Relaxed structures: Fm-3m Ni(100) on R-3m NaInSe2(10-11)

9 cells of Ni(100) on 2 of NaInSe2(10-11), with [011] along [01-1-1]; the film is strained by +4.5% and −1.7% in the plane and −1.6% along its normal. The learned potential PET-MAD placed the film on the substrate, for up to three pairs of terminations. DFT then relaxed up to 6 Å on each side of the interface, with the rest of the substrate held and the rest of the film rigid, and the same atoms of each slab alone.

The interface (14 In, 14 Na, 63 Ni and 28 Se atoms), relaxed in r2SCAN+rVV10:
119
Lattice="-1.9897 6.9924 0 -7.959 0 0 0 0 48" pbc="T T F"
Na -8.001 3.284 6.597
Se -1.958 5.357 6.935
Se -5.977 5.226 7.003
In -7.928 6.617 8.158
In -3.99 6.564 8.167
Se -3.961 1.447 8.849
Se -7.978 1.504 8.82
Na -5.928 3.595 9.572
Na -2.031 3.622 9.552
Se -7.981 5.628 10.635
Se -3.959 5.618 10.644
In -7.957 0.418 11.429
In -3.983 0.407 11.398
Se -5.969 2.096 12.286
Se -1.99 2.096 12.286
Na -7.959 4.161 13.107
Na -3.98 4.161 13.107
Se -5.969 6.227 13.928
Se -1.99 6.227 13.928
In -5.969 0.948 14.807
In -1.99 0.948 14.807
Se -7.959 2.662 15.686
Se -3.979 2.662 15.686
Na -5.969 4.728 16.506
Na -1.99 4.728 16.506
Se -7.959 6.793 17.327
Se -3.98 6.793 17.327
In -7.959 1.514 18.206
In -3.979 1.514 18.206
Se -5.969 3.228 19.085
Se -1.99 3.228 19.085
Na -7.959 5.294 19.906
Na -3.979 5.294 19.906
Se -7.959 0.367 20.727
Se -3.98 0.367 20.727
In -5.969 2.081 21.606
In -1.99 2.081 21.606
Se -7.959 3.795 22.485
Se -3.98 3.795 22.485
Na -5.969 5.86 23.305
Na -1.99 5.86 23.305
Se -5.969 0.933 24.126
Se -1.99 0.933 24.126
In -3.983 2.692 24.963
In -7.975 2.659 25.063
Se -2.023 4.183 25.958
Se -5.977 4.271 26.001
Na -8.16 6.226 26.33
Na -3.844 6.224 26.436
Se -4.039 1.116 27.36
Se -7.881 1.221 27.521
Na -6.297 5.473 28.601
In -2.094 1.457 29.087
In -5.799 2.063 29.105
Se -3.694 5.551 29.6
Se -8.49 4.15 29.686
Ni -6.926 3.263 31.127
Ni -4.6 4.019 31.1
Ni -0.803 0.23 31.181
Ni -3.916 1.73 31.181
Ni -1.48 2.563 31.211
Ni -2.128 4.899 31.206
Ni -7.642 5.668 31.227
Ni -5.258 6.42 31.169
Ni -6.316 0.938 31.309
Ni -4.746 0.179 32.891
Ni -2.353 0.989 32.867
Ni -7.892 1.74 32.883
Ni -5.433 2.534 32.872
Ni -3.048 3.303 32.879
Ni -8.538 4.078 32.891
Ni -6.095 4.848 32.87
Ni -3.694 5.627 32.884
Ni -9.22 6.417 32.909
Ni -0.818 0.192 34.584
Ni -6.33 0.969 34.585
Ni -3.892 1.748 34.592
Ni -1.473 2.53 34.58
Ni -6.987 3.301 34.58
Ni -4.569 4.077 34.586
Ni -2.139 4.85 34.584
Ni -7.655 5.63 34.581
Ni -5.224 6.408 34.595
Ni -4.785 0.192 36.29
Ni -2.353 0.969 36.29
Ni -7.881 1.746 36.29
Ni -5.449 2.523 36.29
Ni -3.017 3.3 36.29
Ni -8.544 4.077 36.29
Ni -6.112 4.854 36.29
Ni -3.68 5.631 36.29
Ni -9.207 6.408 36.29
Ni -0.806 0.192 37.997
Ni -6.333 0.969 37.997
Ni -3.901 1.746 37.997
Ni -1.469 2.523 37.997
Ni -6.996 3.3 37.997
Ni -4.564 4.077 37.997
Ni -2.132 4.854 37.997
Ni -7.659 5.631 37.997
Ni -5.228 6.408 37.997
Ni -4.785 0.192 39.705
Ni -2.353 0.969 39.705
Ni -7.881 1.746 39.705
Ni -5.449 2.523 39.705
Ni -3.017 3.3 39.705
Ni -8.544 4.077 39.705
Ni -6.112 4.854 39.705
Ni -3.68 5.631 39.705
Ni -9.207 6.408 39.705
Ni -0.806 0.192 41.412
Ni -6.333 0.969 41.412
Ni -3.901 1.746 41.412
Ni -1.469 2.523 41.412
Ni -6.996 3.3 41.412
Ni -4.564 4.077 41.412
Ni -2.132 4.854 41.412
Ni -7.659 5.631 41.412
Ni -5.228 6.408 41.412

The slab of R-3m NaInSe2(10-11) alone (14 In, 14 Na and 28 Se atoms), relaxed in r2SCAN+rVV10:
56
Lattice="-1.9897 6.9924 0 -7.959 0 0 0 0 38.4" pbc="T T F"
Na -8.001 3.284 7.591
Se -1.958 5.357 7.929
Se -5.977 5.226 7.996
In -7.928 6.617 9.151
In -3.99 6.564 9.16
Se -3.961 1.447 9.843
Se -7.978 1.504 9.813
Na -2.031 3.622 10.546
Na -5.928 3.595 10.566
Se -7.981 5.628 11.629
Se -3.959 5.618 11.638
In -7.957 0.418 12.422
In -3.983 0.407 12.392
Se -5.969 2.096 13.28
Se -1.99 2.096 13.28
Na -7.959 4.161 14.101
Na -3.98 4.161 14.101
Se -5.969 6.227 14.921
Se -1.99 6.227 14.921
In -5.969 0.948 15.8
In -1.99 0.948 15.8
Se -7.959 2.662 16.679
Se -3.979 2.662 16.679
Na -5.969 4.728 17.5
Na -1.99 4.728 17.5
Se -7.959 6.793 18.321
Se -3.98 6.793 18.321
In -7.959 1.514 19.2
In -3.979 1.514 19.2
Se -5.969 3.228 20.079
Se -1.99 3.228 20.079
Na -7.959 5.294 20.899
Na -3.979 5.294 20.899
Se -7.959 0.367 21.72
Se -3.98 0.367 21.72
In -5.969 2.081 22.599
In -1.99 2.081 22.599
Se -7.959 3.795 23.478
Se -3.98 3.795 23.478
Na -5.969 5.86 24.299
Na -1.99 5.86 24.299
Se -5.969 0.933 25.12
Se -1.99 0.933 25.12
In -7.957 2.622 26.011
In -3.982 2.616 25.979
Se -5.948 4.398 26.777
Se -2.01 4.409 26.771
Na -7.999 6.423 27.853
Na -3.942 6.405 27.868
Se -3.961 1.524 28.603
Se -7.977 1.578 28.563
In -5.997 3.407 29.248
In -1.98 3.449 29.239
Se -7.951 4.771 30.412
Se -4.007 4.681 30.451
Na -5.942 6.747 30.889

The strained slab of Fm-3m Ni(100) alone (63 Ni atoms), relaxed in r2SCAN+rVV10:
63
Lattice="-1.9897 6.9924 0 -7.959 0 0 0 0 24" pbc="T T F"
Ni -0.807 0.184 6.935
Ni -6.334 0.961 6.935
Ni -3.902 1.738 6.935
Ni -1.47 2.515 6.935
Ni -6.997 3.292 6.935
Ni -4.566 4.069 6.935
Ni -2.134 4.846 6.935
Ni -7.661 5.623 6.935
Ni -5.229 6.4 6.935
Ni -4.787 0.184 8.573
Ni -2.355 0.961 8.573
Ni -7.882 1.738 8.573
Ni -5.45 2.515 8.573
Ni -3.018 3.292 8.573
Ni -8.545 4.069 8.573
Ni -6.113 4.846 8.573
Ni -3.681 5.623 8.573
Ni -9.208 6.4 8.573
Ni -0.807 0.184 10.296
Ni -6.334 0.961 10.296
Ni -3.902 1.738 10.296
Ni -1.47 2.515 10.296
Ni -6.997 3.292 10.296
Ni -4.566 4.069 10.296
Ni -2.134 4.846 10.296
Ni -7.661 5.623 10.296
Ni -5.229 6.4 10.296
Ni -4.787 0.184 12
Ni -2.355 0.961 12
Ni -7.882 1.738 12
Ni -5.45 2.515 12
Ni -3.018 3.292 12
Ni -8.545 4.069 12
Ni -6.113 4.846 12
Ni -3.681 5.623 12
Ni -9.208 6.4 12
Ni -0.807 0.184 13.707
Ni -6.334 0.961 13.707
Ni -3.902 1.738 13.707
Ni -1.47 2.515 13.707
Ni -6.997 3.292 13.707
Ni -4.566 4.069 13.707
Ni -2.134 4.846 13.707
Ni -7.661 5.623 13.707
Ni -5.229 6.4 13.707
Ni -4.787 0.184 15.415
Ni -2.355 0.961 15.415
Ni -7.882 1.738 15.415
Ni -5.45 2.515 15.415
Ni -3.018 3.292 15.415
Ni -8.545 4.069 15.415
Ni -6.113 4.846 15.415
Ni -3.681 5.623 15.415
Ni -9.208 6.4 15.415
Ni -0.807 0.184 17.122
Ni -6.334 0.961 17.122
Ni -3.902 1.738 17.122
Ni -1.47 2.515 17.122
Ni -6.997 3.292 17.122
Ni -4.566 4.069 17.122
Ni -2.134 4.846 17.122
Ni -7.661 5.623 17.122
Ni -5.229 6.4 17.122
